Relaxed crystal structures

ScZn2Sn (P4/mmm), relaxed in r2SCAN:
{"group": "P4/mmm", "cell": {"a": 4.158, "c": 4.221}, "sites": [["Sc", "1a", 0, 0, 0], ["Zn", "2e", 0, 0.5, 0.5], ["Sn", "1c", 0.5, 0.5, 0]]}

K2MgSn (Cmcm), no spin, relaxed in r2SCAN:
{"group": "Cmcm", "cell": {"a": 11.012, "b": 8.766, "c": 6.488}, "sites": [["K", "8g", 0.1705, 0.6363, 0.25], ["Mg", "4a", 0, 0, 0], ["Sn", "4c", 0, 0.258, 0.25]]}
